Relaxed point defects in SmBi3O6 (Ia-3)

Each is one defect in a periodic cell, named by the atoms that it adds and removes. Nearby atoms may have rearranged, and its site needn't be the most stable one. Unless it was free, the lattice is the bulk crystal's, which may come from another functional.

O in place of one Sm atom (Bi24O49Sm7, charge -6, atomic moments summing to 0.7 μB), loosely relaxed in r2SCAN:
80
Lattice="0 0 -11.0564 0 11.0564 0 11.0564 0 0" pbc="T T T"
Bi 2.801 10.822 -11.041
Bi 5.408 2.953 -10.925
Bi 9.045 5.443 -10.836
Bi 0.136 8.24 -10.786
Bi 0.267 3.134 -10.713
O 4.289 1.312 -10.255
O 9.128 9.627 -10.128
O 7.607 4.218 -9.875
O 9.867 1.65 -9.794
O 4.223 4.747 -9.787
O 1.698 6.969 -9.784
O 4.077 9.208 -9.82
O 6.514 7.159 -9.671
O 1.138 9.747 -9.512
O 6.999 1.129 -9.078
O 9.892 6.756 -8.77
O 1.078 2.854 -8.533
Bi 5.255 0.129 -8.387
Bi 5.695 5.633 -8.396
Sm 8.239 8.233 -8.45
O 1.42 1.444 -8.278
Sm 8.39 2.756 -8.323
Bi 10.779 11.033 -8.306
Sm 2.612 8.526 -8.149
Bi 0.435 5.544 -8.04
O 4.21 6.938 -7.577
O 6.685 9.653 -7.426
O 9.807 4.3 -7.252
O 7.169 6.806 -6.872
O 1.03 7.327 -6.898
O 9.521 1.342 -6.784
O 9.498 9.264 -6.839
O 4.884 1.438 -6.749
O 7.006 3.646 -6.728
O 1.126 10.181 -6.742
O 3.856 9.691 -6.476
Bi 0.018 2.778 -5.919
Bi 5.604 8.279 -5.947
O 1.001 4.785 -5.694
Bi 8.33 5.236 -5.65
Bi 8.161 10.798 -5.711
Bi 2.698 0.255 -5.608
Bi 11 8.628 -5.399
Bi 5.523 2.856 -5.28
Bi 2.729 5.967 -5.264
O 9.383 7.143 -4.631
O 9.617 3.45 -4.535
O 7.024 1.511 -4.399
O 6.855 9.356 -4.438
O 9.585 10.198 -4.161
O 0.871 1.649 -4.058
O 3.582 4.379 -4.149
O 2.12 9.995 -4.04
O 6.912 4.586 -3.934
O 4.563 7.18 -3.937
O 4.1 1.37 -3.81
O 1.589 6.863 -3.665
Bi 10.747 5.606 -3.04
Bi 5.75 0.174 -2.868
Sm 8.295 2.776 -2.862
Sm 8.388 8.405 -2.9
Sm 2.544 2.834 -2.809
Bi 0.286 0.104 -2.684
Bi 5.418 5.665 -2.662
Sm 2.945 8.416 -2.678
O 6.827 7.105 -1.963
O 9.6 1.204 -1.78
O 1.097 4.418 -1.849
O 10.208 7.304 -1.787
O 9.085 4.499 -1.729
O 6.452 1.859 -1.603
O 7.468 9.99 -1.528
O 4.231 10.06 -1.541
O 1.764 1.151 -1.442
O 3.924 3.623 -1.226
O 1.468 9.151 -1.149
O 4.076 7.065 -1.008
Bi 5.602 8.423 -0.223
Bi 8.317 0.362 -0.079
Bi 2.672 5.372 -0.088

O in place of one Bi atom (Bi23O49Sm8, charge +1), loosely relaxed in r2SCAN:
80
Lattice="0 0 -11.0564 0 11.0564 0 11.0564 0 0" pbc="T T T"
Bi 8.373 0.383 -11.026
Bi 2.786 5.275 -11.019
Bi 8.273 5.821 -11.046
Bi 5.549 2.754 -10.795
Bi 10.989 8.377 -10.749
O 9.145 9.519 -10.246
O 7.125 4.175 -9.953
O 3.631 1.186 -9.928
O 9.649 2.058 -9.876
O 1.732 6.878 -9.814
O 4.238 9.364 -9.797
O 1.101 3.895 -9.722
O 6.621 7.219 -9.738
O 1.48 9.987 -9.637
O 9.62 6.709 -9.409
O 6.815 1.201 -9.258
O 4.099 4.229 -9.339
Sm 2.624 2.719 -8.364
Sm 8.228 8.384 -8.429
Bi 5.178 0.031 -8.294
Sm 8.259 2.762 -8.276
Bi 5.718 5.544 -8.294
Bi 0.268 5.572 -8.317
Sm 2.614 8.4 -8.272
O 4.019 6.737 -7.283
O 6.827 9.924 -7.292
O 9.662 4.383 -7.236
O 9.969 9.528 -7.196
O 1.474 1.168 -6.977
O 6.601 3.918 -6.916
O 1.786 4.267 -6.851
O 4.242 1.733 -6.832
O 1.185 7.219 -6.839
O 7.003 6.881 -6.658
O 3.573 9.933 -6.701
O 9.149 1.619 -6.455
O 9.331 8.357 -6.473
Bi 10.968 2.763 -5.876
Bi 5.58 8.369 -5.802
Bi 2.782 5.824 -5.66
Bi 8.306 5.304 -5.553
Bi 8.456 10.745 -5.626
Bi 2.74 0.447 -5.534
Bi 5.558 2.766 -5.295
Bi 0.081 8.271 -5.159
O 3.968 4.084 -4.512
O 9.527 6.851 -4.301
O 2.01 9.948 -4.269
O 1.294 1.702 -4.24
O 9.947 3.805 -4.178
O 6.796 9.278 -4.208
O 4.092 1.123 -4.096
O 7.426 1.14 -4.143
O 4.472 7.285 -4.13
O 9.819 9.906 -3.855
O 6.986 4.372 -3.829
O 1.357 6.912 -3.736
Bi 0.41 0.034 -2.771
Bi 6.058 0.024 -2.805
Sm 2.873 2.815 -2.757
Sm 8.385 2.767 -2.784
Bi 5.347 5.562 -2.8
Sm 2.889 8.325 -2.78
Sm 8.397 8.337 -2.793
Bi 10.841 5.574 -2.742
O 1.568 4.428 -1.797
O 6.948 6.761 -1.775
O 9.767 1.169 -1.676
O 7.337 9.915 -1.454
O 4.099 10.004 -1.485
O 6.761 1.787 -1.404
O 4.478 3.827 -1.405
O 9.984 7.281 -1.389
O 2.019 1.178 -1.266
O 1.301 9.426 -1.3
O 9.471 4.161 -1.122
O 3.933 6.991 -1.099
Bi 11.004 2.774 -0.28
Bi 5.556 8.335 -0.31
Bi 2.767 10.678 -0.024

O in place of one Bi atom (Bi23O49Sm8, charge +3), loosely relaxed in r2SCAN:
80
Lattice="0 0 -11.0564 0 11.0564 0 11.0564 0 0" pbc="T T T"
Bi 8.244 5.808 -11.006
Bi 5.516 2.789 -10.773
Bi 10.953 8.276 -10.74
O 9.218 9.495 -10.247
O 3.854 1.372 -9.91
O 9.575 1.983 -9.899
O 1.507 6.95 -9.925
O 7.181 4.248 -9.797
O 1.135 3.781 -9.706
O 6.684 7.221 -9.7
O 4.26 9.203 -9.643
O 4.116 4.318 -9.38
O 9.736 6.89 -9.358
O 1.032 9.75 -9.431
O 6.753 1.248 -9.315
Sm 8.241 8.409 -8.367
Bi 5.172 0.081 -8.305
Sm 2.708 2.782 -8.333
Bi 0.223 5.468 -8.296
Bi 5.761 5.538 -8.296
Sm 8.235 2.679 -8.245
Sm 2.618 8.293 -8.233
O 0.812 9.725 -8.058
O 9.579 4.364 -7.239
O 4.002 6.72 -7.136
O 6.936 10.16 -7.111
O 1.567 1.205 -6.946
O 4.321 1.683 -6.88
O 6.618 3.919 -6.881
O 1.056 7.022 -6.827
O 1.665 4.171 -6.733
O 7.145 6.932 -6.73
O 9.42 9.146 -6.576
O 3.646 9.837 -6.618
O 9.117 1.314 -6.463
Bi 10.998 2.63 -5.865
Bi 5.515 8.299 -5.831
Bi 8.29 5.288 -5.592
Bi 2.676 5.781 -5.582
Bi 2.768 0.352 -5.526
Bi 8.331 10.652 -5.524
Bi 5.568 2.748 -5.292
Bi 11.016 8.337 -5.299
O 3.997 4.077 -4.544
O 9.512 6.969 -4.448
O 6.971 9.309 -4.396
O 7.473 1.038 -4.179
O 1.185 1.648 -4.237
O 10.009 3.789 -4.176
O 1.974 9.945 -4.209
O 4.05 1.14 -4.107
O 4.556 7.389 -4.06
O 9.698 9.997 -3.987
O 6.954 4.31 -3.813
O 1.378 6.827 -3.722
Sm 2.809 2.83 -2.842
Sm 8.383 2.753 -2.794
Bi 5.351 5.541 -2.803
Bi 10.845 5.549 -2.809
Sm 8.37 8.278 -2.767
Bi 0.4 0.049 -2.75
Sm 2.827 8.311 -2.72
Bi 5.984 11.041 -2.748
O 1.458 4.42 -1.861
O 7.022 6.638 -1.782
O 9.729 1.152 -1.653
O 1.954 1.213 -1.462
O 6.68 1.7 -1.462
O 7.297 9.845 -1.493
O 4.148 9.982 -1.507
O 4.295 3.875 -1.373
O 9.994 7.316 -1.318
O 1.205 9.275 -1.174
O 9.383 4.12 -1.111
O 3.899 6.951 -1.069
Bi 10.951 2.762 -0.272
Bi 5.451 8.334 -0.219
Bi 2.761 5.221 -0.068
Bi 2.757 10.786 -0.054
Bi 8.352 0.354 0

O in place of one Bi atom (Bi23O49Sm8, charge -1), loosely relaxed in r2SCAN:
80
Lattice="0 0 -11.0564 0 11.0564 0 11.0564 0 0" pbc="T T T"
Bi 8.272 0.351 -11.003
Bi 2.688 5.26 -10.96
Bi 8.254 5.767 -10.965
Bi 5.465 2.819 -10.799
Bi 10.909 8.336 -10.803
O 3.839 1.498 -10.235
O 9.178 9.464 -10.234
O 9.548 1.941 -9.852
O 6.724 7.074 -9.817
O 1.022 3.965 -9.653
O 9.685 6.642 -9.552
O 1.864 6.759 -9.585
O 4.464 9.221 -9.618
O 3.973 4.308 -9.47
O 7.457 4.318 -9.528
O 1.372 9.901 -9.253
O 6.802 1.113 -9.171
Sm 2.589 2.575 -8.451
Sm 8.28 8.3 -8.38
O 2.323 10.685 -8.399
Bi 5.891 5.484 -8.272
Bi 0.333 5.584 -8.274
Bi 5.168 10.92 -8.303
Sm 8.262 2.631 -8.185
Sm 2.771 8.387 -8.151
O 6.714 9.662 -7.469
O 0.962 1.598 -7.217
O 9.769 4.192 -7.096
O 4.122 6.71 -7.062
O 4.142 1.94 -6.95
O 7.431 6.603 -7.037
O 6.632 3.851 -6.85
O 1.212 7.286 -6.758
O 1.533 4.232 -6.664
O 9.596 9.066 -6.748
O 4.016 9.603 -6.381
O 9.265 1.625 -6.191
Bi 11.017 2.806 -5.902
Bi 5.534 8.211 -5.764
Bi 2.644 0.29 -5.608
Bi 8.275 5.172 -5.568
Bi 2.725 5.884 -5.509
Bi 8.291 10.744 -5.538
Bi 5.391 2.671 -5.329
Bi 10.908 8.326 -5.248
O 3.961 4.117 -4.534
O 9.313 6.946 -4.503
O 1.166 1.871 -4.385
O 10.047 3.767 -4.237
O 6.661 9.425 -4.198
O 3.997 1.162 -4.133
O 4.265 7.307 -4.11
O 1.848 9.888 -4.126
O 7.37 1.127 -4.041
O 9.576 9.936 -3.968
O 6.953 4.357 -3.677
O 1.333 6.694 -3.619
Sm 2.772 2.79 -2.876
Bi 0.361 0.033 -2.81
Bi 5.905 0.006 -2.77
Bi 5.27 5.514 -2.778
Sm 8.28 8.318 -2.791
Sm 8.315 2.706 -2.747
Bi 10.793 5.487 -2.746
Sm 2.721 8.305 -2.711
O 1.292 4.245 -1.922
O 6.815 6.806 -1.901
O 1.929 1.14 -1.577
O 9.701 1.152 -1.563
O 4.084 9.818 -1.546
O 7.256 9.881 -1.456
O 4.378 3.734 -1.431
O 9.908 7.359 -1.38
O 1.006 9.462 -1.393
O 6.722 1.763 -1.315
O 9.474 4.014 -1.051
O 3.858 6.95 -0.986
Bi 5.512 8.292 -0.318
Bi 10.942 2.677 -0.234
Bi 2.738 10.774 -0.087

O in place of one Bi atom (Bi23O49Sm8, charge -3), loosely relaxed in r2SCAN:
80
Lattice="0 0 -11.0564 0 11.0564 0 11.0564 0 0" pbc="T T T"
Bi 8.244 0.36 -10.978
Bi 8.293 5.881 -10.983
Bi 5.509 2.875 -10.818
Bi 10.934 8.415 -10.66
O 3.914 1.529 -10.223
O 9.231 9.618 -10.143
O 9.572 1.986 -9.814
O 1.085 3.837 -9.775
O 6.741 7.163 -9.796
O 4.392 9.104 -9.652
O 4.064 4.412 -9.621
O 1.884 6.695 -9.642
O 7.45 4.42 -9.512
O 9.666 6.769 -9.504
O 1.493 10.006 -9.247
O 6.728 1.377 -9.087
Sm 2.725 2.748 -8.437
Sm 8.275 8.38 -8.366
Bi 5.186 0.012 -8.344
Bi 0.37 5.541 -8.319
Bi 5.943 5.545 -8.284
O 0.647 9.236 -8.286
Sm 2.691 8.291 -8.195
Sm 8.317 2.752 -8.137
O 6.807 9.933 -7.48
O 1.326 1.563 -7.183
O 1.988 4.414 -7.101
O 9.624 4.481 -7.075
O 4.337 1.769 -7.016
O 4.076 6.714 -6.981
O 7.347 6.715 -6.995
O 6.645 3.927 -6.83
O 1.138 7.018 -6.751
O 9.421 8.935 -6.586
O 3.916 9.623 -6.566
O 9.353 1.634 -6.311
Bi 0.069 2.783 -5.867
Bi 5.457 8.277 -5.8
Bi 2.655 0.322 -5.619
Bi 2.706 5.799 -5.58
Bi 8.296 5.254 -5.543
Bi 8.341 10.735 -5.539
Bi 5.53 2.634 -5.318
Bi 10.974 8.303 -5.266
O 3.979 4.001 -4.673
O 9.459 6.936 -4.443
O 1.171 1.674 -4.261
O 6.733 9.427 -4.251
O 4.097 1.145 -4.151
O 4.304 7.478 -4.134
O 1.838 9.899 -4.088
O 7.452 1.123 -3.988
O 9.835 3.905 -4.02
O 9.69 9.885 -3.943
O 6.78 4.157 -3.616
O 1.267 6.792 -3.586
Sm 2.824 2.738 -2.916
Bi 0.396 0.001 -2.799
Bi 5.949 0.012 -2.778
Bi 5.259 5.492 -2.827
Sm 8.304 8.321 -2.788
Sm 8.323 2.748 -2.688
Bi 10.756 5.486 -2.706
Sm 2.716 8.299 -2.715
O 1.303 4.165 -2.086
O 6.876 6.682 -1.988
O 2.04 1.129 -1.566
O 9.598 1.093 -1.496
O 4.37 3.799 -1.48
O 4.098 9.845 -1.505
O 7.318 9.9 -1.449
O 6.622 1.709 -1.326
O 1.133 9.479 -1.322
O 9.741 7.507 -1.23
O 9.485 4.04 -0.961
O 3.859 6.939 -1.01
Bi 5.447 8.306 -0.287
Bi 10.96 2.636 -0.233
Bi 2.736 10.775 -0.107
Bi 2.696 5.232 -0.015

O in place of one Bi atom (Bi23O49Sm8, charge -5), loosely relaxed in r2SCAN:
80
Lattice="0 0 -11.0564 0 11.0564 0 11.0564 0 0" pbc="T T T"
Bi 8.317 5.802 -10.99
Bi 2.798 10.699 -10.998
Bi 2.873 5.321 -10.938
Bi 0.041 8.494 -10.706
Bi 5.566 2.738 -10.58
O 7.51 9.46 -10.021
O 9.832 1.723 -9.905
O 1.501 6.965 -9.927
O 4.154 9.276 -9.875
O 3.934 1.301 -9.779
O 7.353 4.167 -9.807
O 1.282 3.554 -9.62
O 6.443 6.966 -9.608
O 1.384 9.872 -9.512
O 6.827 1.355 -9.067
O 4.414 4.012 -9.144
O 9.625 6.729 -8.847
Sm 8.525 2.605 -8.272
Bi 0.297 5.591 -8.29
Sm 2.686 8.357 -8.347
Bi 5.322 11.04 -8.28
Sm 2.785 2.621 -8.198
Bi 5.808 5.48 -8.158
Sm 8.125 8.285 -8.186
O 4.07 6.669 -7.523
O 9.872 4.276 -7.242
O 6.85 9.941 -6.995
O 4.608 1.532 -6.874
O 1.146 7.126 -6.884
O 3.548 9.817 -6.883
O 1.61 1.158 -6.847
O 7.136 3.655 -6.677
O 9.581 9.211 -6.715
O 9.56 1.381 -6.579
O 2.163 4.183 -6.595
O 6.955 7.007 -6.631
Bi 0.1 2.625 -5.776
Bi 8.412 5.099 -5.575
Bi 2.849 5.913 -5.554
Bi 5.705 8.404 -5.605
Bi 8.487 10.715 -5.558
Bi 2.894 0.213 -5.444
Bi 5.508 2.918 -5.272
Bi 0.06 8.365 -5.212
O 6.959 1.578 -4.518
O 9.608 3.679 -4.391
O 1.903 9.599 -4.353
O 7.28 8.958 -4.338
O 9.669 6.968 -4.147
O 6.843 4.512 -4.013
O 1.052 1.764 -3.919
O 3.639 4.559 -3.913
O 4.718 7.248 -3.88
O 9.932 9.99 -3.905
O 1.403 6.759 -3.792
O 4.287 1.718 -3.517
Bi 5.706 0.097 -2.96
Sm 8.127 2.821 -2.855
Bi 10.868 5.596 -2.775
Sm 2.879 8.278 -2.695
Sm 2.682 2.928 -2.576
Bi 5.272 5.567 -2.612
Sm 8.635 8.439 -2.565
Bi 0.199 0.091 -2.509
O 9.667 1.431 -1.989
O 4.129 10.037 -1.836
O 6.558 1.521 -1.584
O 7.1 9.896 -1.599
O 7.109 6.883 -1.497
O 8.823 4.328 -1.381
O 1.526 4.74 -1.446
O 10.226 7.04 -1.322
O 3.882 6.801 -1.172
O 1.467 9.019 -1.131
O 1.461 1.572 -0.951
O 4.178 3.784 -1.031
O 9.811 9.903 -1.047
Bi 8.249 0.154 -0.228
Bi 10.991 2.889 -0.165
Bi 5.833 8.449 -0.165

O in place of one Bi atom (Bi23O49Sm8, charge +2, atomic moments summing to 0.9 μB), loosely relaxed in r2SCAN:
80
Lattice="0 0 -11.0564 0 11.0564 0 11.0564 0 0" pbc="T T T"
Bi 8.352 0.331 -11.027
Bi 2.74 5.29 -11.039
Bi 8.234 5.789 -10.999
Bi 5.516 2.773 -10.813
Bi 10.91 8.295 -10.806
O 9.129 9.494 -10.189
O 3.843 1.379 -9.969
O 9.613 1.961 -9.876
O 7.188 4.228 -9.764
O 1.707 6.846 -9.772
O 1.143 3.813 -9.72
O 6.641 7.174 -9.705
O 4.292 9.214 -9.572
O 4.126 4.317 -9.405
O 9.645 6.788 -9.36
O 6.788 1.203 -9.339
O 1.093 9.856 -9.144
Sm 2.706 2.785 -8.366
Sm 8.222 8.351 -8.379
Bi 5.175 0.057 -8.311
Bi 0.23 5.494 -8.319
Bi 5.772 5.503 -8.287
Sm 8.244 2.654 -8.247
Sm 2.636 8.28 -8.175
O 0.809 9.786 -7.826
O 9.585 4.324 -7.233
O 1.588 1.184 -7.051
O 3.982 6.678 -7.101
O 6.921 10.129 -7.139
O 4.321 1.731 -6.872
O 6.642 3.884 -6.873
O 1.686 4.177 -6.754
O 1.049 7.031 -6.803
O 7.132 6.885 -6.718
O 9.416 9.094 -6.59
O 3.693 9.901 -6.625
O 9.114 1.275 -6.466
Bi 11.022 2.64 -5.913
Bi 5.514 8.29 -5.852
Bi 2.784 0.426 -5.551
Bi 8.293 5.25 -5.594
Bi 2.667 5.771 -5.569
Bi 8.332 10.615 -5.541
Bi 5.573 2.734 -5.272
Bi 11.011 8.33 -5.262
O 4.011 4.091 -4.58
O 9.507 6.936 -4.461
O 1.336 1.749 -4.36
O 6.965 9.274 -4.441
O 1.992 9.992 -4.267
O 7.496 0.992 -4.162
O 10.001 3.707 -4.202
O 4.087 1.169 -4.104
O 4.537 7.446 -4.073
O 9.678 9.939 -3.975
O 6.96 4.324 -3.774
O 1.335 6.888 -3.671
Bi 0.408 0.075 -2.799
Sm 8.392 2.731 -2.801
Sm 2.844 2.875 -2.831
Bi 5.34 5.544 -2.807
Bi 10.835 5.552 -2.804
Sm 8.338 8.242 -2.778
Sm 2.819 8.373 -2.75
Bi 5.982 11.032 -2.747
O 1.463 4.442 -1.871
O 6.949 6.657 -1.771
O 9.75 1.151 -1.636
O 1.965 1.244 -1.487
O 6.63 1.698 -1.514
O 7.306 9.827 -1.502
O 4.105 10.02 -1.455
O 4.405 3.867 -1.424
O 9.919 7.257 -1.379
O 1.106 9.447 -1.42
O 9.366 4.088 -1.094
O 3.856 7.027 -1.038
Bi 10.945 2.756 -0.284
Bi 5.432 8.355 -0.203
Bi 2.697 10.827 -0.069

O in place of one Bi atom (Bi23O49Sm8, charge -2, atomic moments summing to 0.9 μB), loosely relaxed in r2SCAN:
80
Lattice="0 0 -11.0564 0 11.0564 0 11.0564 0 0" pbc="T T T"
Bi 8.251 0.372 -10.987
Bi 2.692 5.259 -11.012
Bi 8.243 5.806 -10.991
Bi 5.45 2.833 -10.805
Bi 10.869 8.342 -10.773
O 3.89 1.467 -10.215
O 9.214 9.566 -10.165
O 9.561 1.928 -9.837
O 6.719 7.119 -9.828
O 1.026 3.903 -9.728
O 4.019 4.348 -9.567
O 1.924 6.744 -9.589
O 9.649 6.697 -9.594
O 4.411 9.179 -9.633
O 7.467 4.372 -9.527
O 1.356 9.93 -9.168
O 6.797 1.205 -9.094
Sm 2.649 2.648 -8.428
Sm 8.281 8.33 -8.379
O 2.249 10.701 -8.353
Bi 5.932 5.501 -8.299
Bi 0.396 5.557 -8.297
Bi 5.186 10.99 -8.304
Sm 8.31 2.699 -8.169
Sm 2.802 8.345 -8.139
O 6.747 9.733 -7.462
O 1.157 1.574 -7.145
O 1.922 4.405 -7.069
O 9.698 4.359 -7.076
O 7.455 6.615 -7.077
O 4.242 1.809 -6.986
O 4.126 6.72 -7.034
O 6.621 3.867 -6.861
O 1.183 7.259 -6.802
O 9.603 9.076 -6.752
O 4.005 9.565 -6.381
O 9.28 1.64 -6.243
Bi 11.043 2.79 -5.803
Bi 5.543 8.224 -5.747
Bi 2.637 0.267 -5.57
Bi 8.275 5.205 -5.581
Bi 2.728 5.828 -5.593
Bi 8.307 10.766 -5.577
Bi 5.431 2.662 -5.327
Bi 10.916 8.308 -5.249
O 3.885 4.043 -4.611
O 9.322 6.951 -4.511
O 1.101 1.611 -4.216
O 6.642 9.46 -4.216
O 4.021 1.152 -4.117
O 7.37 1.156 -4.061
O 4.314 7.316 -4.115
O 1.812 9.829 -4.103
O 9.885 3.858 -4.031
O 9.592 9.937 -3.996
O 6.808 4.26 -3.646
O 1.283 6.686 -3.602
Sm 2.755 2.732 -2.875
Bi 5.904 0.025 -2.779
Bi 5.222 5.503 -2.794
Sm 8.239 8.34 -2.82
Bi 0.35 11.022 -2.773
Sm 8.276 2.725 -2.714
Bi 10.749 5.463 -2.709
Sm 2.713 8.25 -2.724
O 1.233 4.149 -1.996
O 6.78 6.788 -1.973
O 9.63 1.125 -1.554
O 4.091 9.813 -1.574
O 1.951 1.097 -1.532
O 7.253 9.879 -1.453
O 4.303 3.702 -1.424
O 6.662 1.74 -1.305
O 9.783 7.524 -1.335
O 1.141 9.378 -1.303
O 9.441 4.018 -0.977
O 3.865 6.933 -0.988
Bi 5.493 8.298 -0.316
Bi 10.949 2.657 -0.244
Bi 2.752 10.724 -0.116

Sm in place of one O atom (Bi24O47Sm9, charge +1), loosely relaxed in r2SCAN:
80
Lattice="0 0 -11.0564 0 11.0564 0 11.0564 0 0" pbc="T T T"
Bi 8.205 0.236 -11.044
Bi 2.8 5.381 -10.999
Bi 0.098 8.292 -10.872
Bi 5.456 2.77 -10.759
O 7.551 4.216 -10.074
O 9.366 9.646 -10.007
O 1.675 6.989 -9.889
O 4.065 9.006 -9.873
O 3.919 1.434 -9.801
O 1.13 3.946 -9.84
O 6.71 7.183 -9.789
O 10.229 1.792 -9.661
O 1.344 9.962 -9.481
O 9.645 6.519 -9.389
Bi 5.646 10.575 -8.908
O 6.972 1.437 -8.825
Sm 2.279 2.616 -8.516
Sm 8.601 2.959 -8.462
Sm 8.33 8.239 -8.415
O 4.162 3.793 -8.304
Bi 0.336 5.562 -8.307
Bi 5.834 5.669 -8.332
Bi 10.741 10.995 -8.314
Sm 2.698 8.41 -8.193
Sm 5.438 2.301 -7.457
O 4.243 6.885 -7.423
O 6.793 9.544 -7.349
O 1.396 0.894 -7.206
O 9.927 4.284 -7.171
O 6.905 3.844 -7.066
O 9.893 9.227 -7.004
O 7.15 6.752 -6.921
O 1.125 7.232 -6.902
O 1.673 4.098 -6.78
O 9.438 1.429 -6.712
O 3.589 9.492 -6.255
Bi 5.492 8.287 -5.882
Bi 10.969 2.738 -5.738
Bi 8.3 5.205 -5.606
Bi 2.769 5.672 -5.615
Bi 8.234 10.899 -5.586
Bi 2.758 0.266 -5.358
Bi 0.017 8.343 -5.341
O 9.469 6.988 -4.589
Bi 5.276 2.71 -4.362
O 7.37 1.348 -4.263
O 9.68 3.702 -4.266
O 6.724 9.403 -4.252
O 3.419 4.11 -4.198
O 4.477 7.065 -4.112
O 1.726 9.924 -4.111
O 9.611 10.119 -4.066
O 1.467 6.707 -4.019
O 0.924 1.619 -3.855
O 7.023 4.745 -3.881
O 3.902 1.139 -3.52
Sm 8.342 8.316 -2.975
Bi 10.841 5.626 -2.866
Sm 2.841 8.252 -2.863
Sm 8.187 2.883 -2.74
Bi 5.302 5.622 -2.737
Bi 5.936 10.947 -2.734
Bi 0.153 11.046 -2.695
Sm 2.554 2.797 -2.536
O 6.813 6.948 -1.938
O 4.319 9.73 -1.828
O 10.177 7.378 -1.741
O 9.533 1.294 -1.614
O 1.491 4.803 -1.557
O 7.544 9.875 -1.477
O 9.356 4.364 -1.357
O 6.575 1.666 -1.186
O 3.878 6.91 -1.173
O 1.487 9.221 -1.235
O 4.067 3.625 -1.069
O 1.511 1.316 -0.986
Bi 10.936 2.791 -0.378
Bi 5.542 8.32 -0.355
Bi 8.334 5.888 -0.057
Bi 2.772 10.671 -0.052

Sm in place of one O atom (Bi24O47Sm9, charge +3), loosely relaxed in r2SCAN:
80
Lattice="0 0 -11.0564 0 11.0564 0 11.0564 0 0" pbc="T T T"
Bi 2.811 5.306 -11.054
Bi 8.297 0.284 -11.042
Bi 5.626 2.771 -10.877
Bi 0.069 8.319 -10.891
Bi 2.845 10.848 -10.916
O 7.223 4.137 -10.194
O 1.78 6.948 -9.983
O 9.38 9.637 -10.02
O 10 1.708 -9.819
O 0.842 3.947 -9.789
O 6.836 7.271 -9.826
O 4.446 9.325 -9.553
O 1.458 9.967 -9.471
O 3.589 1.252 -9.418
O 9.623 6.461 -9.391
O 6.786 1.465 -8.962
Sm 2.129 2.718 -8.458
Sm 8.526 2.878 -8.485
O 3.973 4.031 -8.503
Bi 5.836 5.747 -8.363
Sm 8.384 8.228 -8.398
Bi 0.244 5.573 -8.311
Sm 2.695 8.271 -8.288
Bi 10.73 10.994 -8.297
Bi 5.138 10.634 -8.091
Sm 5.288 2.545 -7.687
O 6.801 9.534 -7.445
O 9.884 4.253 -7.253
O 4.275 6.864 -7.318
O 6.824 3.961 -7.155
O 1.262 1.016 -7.104
O 9.953 9.281 -6.988
O 9.295 1.289 -6.922
O 7.197 6.771 -6.858
O 1.181 7.326 -6.884
O 3.825 9.601 -6.595
O 1.566 3.956 -6.545
Bi 5.507 8.164 -5.811
Bi 10.97 2.697 -5.729
Bi 8.338 5.253 -5.578
Bi 2.746 5.668 -5.565
Bi 8.291 10.831 -5.585
Bi 2.726 0.391 -5.363
Bi 0.042 8.323 -5.297
Bi 5.418 2.612 -4.534
O 9.38 6.959 -4.486
O 7.523 1.39 -4.375
O 1.752 9.829 -4.323
O 3.638 4.163 -4.208
O 4.314 7.092 -4.209
O 6.695 9.397 -4.163
O 1.257 1.653 -4.072
O 9.983 3.862 -4.088
O 1.421 6.626 -4.009
O 9.668 10.057 -3.934
O 7.15 4.732 -3.804
O 4.045 1.113 -3.61
Sm 8.337 8.323 -2.886
Sm 8.279 2.857 -2.782
Bi 5.242 5.549 -2.81
Bi 10.809 5.6 -2.807
Sm 2.78 8.246 -2.828
Bi 5.925 10.892 -2.731
Bi 0.268 11.021 -2.739
Sm 2.712 2.806 -2.584
O 4.368 9.623 -1.97
O 6.773 6.929 -1.808
O 9.576 1.071 -1.608
O 1.507 4.612 -1.603
O 9.927 7.35 -1.49
O 1.205 9.321 -1.423
O 6.812 1.817 -1.263
O 4.407 3.827 -1.298
O 9.383 4.233 -1.239
O 3.77 6.831 -1.228
O 7.283 9.74 -1.245
O 1.772 1.401 -0.929
Bi 10.97 2.776 -0.419
Bi 5.585 8.263 -0.42
Bi 8.289 5.87 -0.113
